Relaxed surfaces of YAl2Ge2 (P-3m1)

Miller indices refer to the conventional cell with roughly a = 4.2 Å, c = 6.7 Å. A slab's termination, or an adsorbate's site, needn't be the most stable one. Unless it was free, the lattice is the bulk crystal's, which may come from another functional.

A (01-12) slab (8 Al, 8 Ge and 4 Y atoms), relaxed in RPBE:
20
Lattice="4.3267 0 0 0 10.0263 0 0 0 23.6861" pbc="T T F"
Ge 2.163 2.405 7.577
Al 0 3.87 7.842
Al 0 6.591 8.076
Y 0 0.45 8.17
Ge 2.163 8.119 8.26
Ge 0 4.963 10.274
Al 2.163 6.417 10.333
Y 2.163 2.906 10.517
Al 2.163 9.393 10.595
Ge 0 0.743 11.072
Ge 2.163 7.659 12.614
Al 0 9.036 13.091
Y 0 5.496 13.169
Al 0 1.985 13.353
Ge 2.163 3.439 13.412
Ge 0 0.283 15.426
Y 2.163 7.952 15.516
Al 2.163 1.811 15.61
Al 2.163 4.532 15.844
Ge 0 5.997 16.109

A (01-12) slab with H added as an adsorbate (16 Al, 16 Ge, 1 H and 8 Y atoms), relaxed in RPBE with the first 20 atoms held:
41
Lattice="8.6534 0 0 0 10.0263 0 0 0 23.6861" pbc="T T F"
Ge 2.163 2.405 6.327
Ge 6.49 2.405 6.327
Al 0 3.87 6.592
Al 4.327 3.87 6.592
Al 0 6.591 6.826
Al 4.327 6.591 6.826
Y 0 0.45 6.92
Y 4.327 0.45 6.92
Ge 2.163 8.119 7.01
Ge 6.49 8.119 7.01
Ge 0 4.963 9.024
Ge 4.327 4.963 9.024
Al 2.163 6.417 9.083
Al 6.49 6.417 9.083
Y 2.163 2.906 9.267
Y 6.49 2.906 9.267
Al 2.163 9.393 9.345
Al 6.49 9.393 9.345
Ge 0 0.743 9.822
Ge 4.327 0.743 9.822
Ge 2.163 7.653 11.372
Ge 6.49 7.67 11.372
Al 0.014 9.041 11.821
Al 4.313 9.041 11.821
Y 4.342 5.494 11.917
Y 8.638 5.494 11.917
Al 4.369 1.985 12.087
Al 8.611 1.985 12.087
Ge 2.163 3.359 12.198
Ge 6.49 3.446 12.163
Al 2.163 1.645 14.148
Ge 4.367 0.278 14.169
Ge 8.613 0.278 14.169
Y 6.49 7.939 14.256
Y 2.163 7.987 14.261
Al 6.49 1.856 14.385
Al 2.163 4.638 14.479
Al 6.49 4.554 14.587
Ge 0.003 6.018 14.875
Ge 4.324 6.018 14.875
H 2.163 3.009 15.333

A (01-12) slab with H added as an adsorbate (16 Al, 16 Ge, 1 H and 8 Y atoms), relaxed in RPBE with the first 20 atoms held:
41
Lattice="8.6534 0 0 0 10.0263 0 0 0 23.6861" pbc="T T F"
Ge 2.163 2.405 6.327
Ge 6.49 2.405 6.327
Al 0 3.87 6.592
Al 4.327 3.87 6.592
Al 0 6.591 6.826
Al 4.327 6.591 6.826
Y 0 0.45 6.92
Y 4.327 0.45 6.92
Ge 2.163 8.119 7.01
Ge 6.49 8.119 7.01
Ge 0 4.963 9.024
Ge 4.327 4.963 9.024
Al 2.163 6.417 9.083
Al 6.49 6.417 9.083
Y 2.163 2.906 9.267
Y 6.49 2.906 9.267
Al 2.163 9.393 9.345
Al 6.49 9.393 9.345
Ge 0 0.743 9.822
Ge 4.327 0.743 9.822
Ge 2.149 7.641 11.366
Ge 6.506 7.641 11.366
Al 4.328 9.024 11.798
Al 0.001 9.051 11.814
Y 0.001 5.469 11.943
Y 4.328 5.477 11.911
Al 0.001 1.981 12.116
Al 4.328 1.992 12.092
Ge 2.162 3.416 12.165
Ge 6.493 3.416 12.165
Ge 4.33 0.272 14.149
Ge 0.003 0.243 14.18
Y 2.263 8.016 14.198
Y 6.395 8.016 14.197
Al 2.16 1.765 14.341
Al 6.498 1.765 14.341
Al 2.256 4.451 14.588
Al 6.402 4.451 14.588
Ge 0.002 5.83 14.857
Ge 4.329 6.006 14.871
H 0.003 6.083 16.407

A (01-12) slab with N added as an adsorbate (16 Al, 16 Ge, 1 N and 8 Y atoms), relaxed in RPBE with the first 20 atoms held:
41
Lattice="8.6534 0 0 0 10.0263 0 0 0 23.6861" pbc="T T F"
Ge 2.163 2.405 6.327
Ge 6.49 2.405 6.327
Al 0 3.87 6.592
Al 4.327 3.87 6.592
Al 0 6.591 6.826
Al 4.327 6.591 6.826
Y 0 0.45 6.92
Y 4.327 0.45 6.92
Ge 2.163 8.119 7.01
Ge 6.49 8.119 7.01
Ge 0 4.963 9.024
Ge 4.327 4.963 9.024
Al 2.163 6.417 9.083
Al 6.49 6.417 9.083
Y 2.163 2.906 9.267
Y 6.49 2.906 9.267
Al 2.163 9.393 9.345
Al 6.49 9.393 9.345
Ge 0 0.743 9.822
Ge 4.327 0.743 9.822
Ge 2.174 7.656 11.336
Ge 6.479 7.656 11.336
Al 0 9.044 11.78
Al 4.327 9.021 11.807
Y 4.327 5.51 11.919
Al 0 2.036 12.078
Al 4.327 1.967 12.087
Ge 2.183 3.45 12.156
Ge 6.471 3.45 12.156
Y 0 5.56 12.173
N 0 6.976 13.937
Ge 4.327 0.222 14.108
Ge 0 0.325 14.1
Al 2.211 1.714 14.298
Al 6.443 1.714 14.298
Y 1.962 7.862 14.261
Y 6.692 7.862 14.261
Al 2.287 4.357 14.644
Al 6.366 4.357 14.644
Ge 4.327 5.932 14.901
Ge 0 5.472 15.373

A (01-12) slab with N added as an adsorbate (16 Al, 16 Ge, 1 N and 8 Y atoms), relaxed in RPBE with the first 20 atoms held:
41
Lattice="8.6534 0 0 0 10.0263 0 0 0 23.6861" pbc="T T F"
Ge 2.163 2.405 6.327
Ge 6.49 2.405 6.327
Al 0 3.87 6.592
Al 4.327 3.87 6.592
Al 0 6.591 6.826
Al 4.327 6.591 6.826
Y 0 0.45 6.92
Y 4.327 0.45 6.92
Ge 2.163 8.119 7.01
Ge 6.49 8.119 7.01
Ge 0 4.963 9.024
Ge 4.327 4.963 9.024
Al 2.163 6.417 9.083
Al 6.49 6.417 9.083
Y 2.163 2.906 9.267
Y 6.49 2.906 9.267
Al 2.163 9.393 9.345
Al 6.49 9.393 9.345
Ge 0 0.743 9.822
Ge 4.327 0.743 9.822
Ge 2.139 7.651 11.346
Ge 6.485 7.666 11.374
Al 4.271 9.03 11.798
Al 8.636 9.055 11.808
Y 4.373 5.522 11.902
Al 0.046 1.996 12.088
Al 4.337 1.99 12.065
Ge 2.223 3.428 12.103
Ge 6.515 3.415 12.183
Y 0.012 5.52 12.182
Ge 4.205 0.308 14.13
Ge 0.001 0.268 14.15
N 1.051 5.815 14.247
Y 6.291 8.252 14.229
Al 6.433 1.694 14.271
Y 2.058 7.778 14.282
Al 2.114 1.855 14.364
Al 2.398 4.525 14.489
Al 6.307 4.386 14.643
Ge 4.38 6.027 14.892
Ge 8.049 6.118 15.186

A (01-12) slab (16 Al, 16 Ge and 8 Y atoms), relaxed in RPBE with the first 20 atoms held:
40
Lattice="8.6534 0 0 0 10.0263 0 0 0 23.6861" pbc="T T F"
Ge 2.163 2.405 6.327
Ge 6.49 2.405 6.327
Al 0 3.87 6.592
Al 4.327 3.87 6.592
Al 0 6.591 6.826
Al 4.327 6.591 6.826
Y 0 0.45 6.92
Y 4.327 0.45 6.92
Ge 2.163 8.119 7.01
Ge 6.49 8.119 7.01
Ge 0 4.963 9.024
Ge 4.327 4.963 9.024
Al 2.163 6.417 9.083
Al 6.49 6.417 9.083
Y 2.163 2.906 9.267
Y 6.49 2.906 9.267
Al 2.163 9.393 9.345
Al 6.49 9.393 9.345
Ge 0 0.743 9.822
Ge 4.327 0.743 9.822
Ge 2.163 7.663 11.362
Ge 6.49 7.663 11.362
Al 0 9.037 11.828
Al 4.327 9.035 11.831
Y 0 5.505 11.914
Y 4.327 5.506 11.913
Al 0 1.999 12.095
Al 4.327 1.994 12.096
Ge 2.164 3.444 12.156
Ge 6.489 3.444 12.156
Ge 0 0.293 14.158
Ge 4.327 0.288 14.162
Al 2.165 1.806 14.339
Al 6.488 1.806 14.339
Y 2.159 7.963 14.261
Y 6.494 7.963 14.261
Al 2.163 4.538 14.581
Al 6.49 4.538 14.581
Ge 0 5.998 14.856
Ge 4.327 6.002 14.852
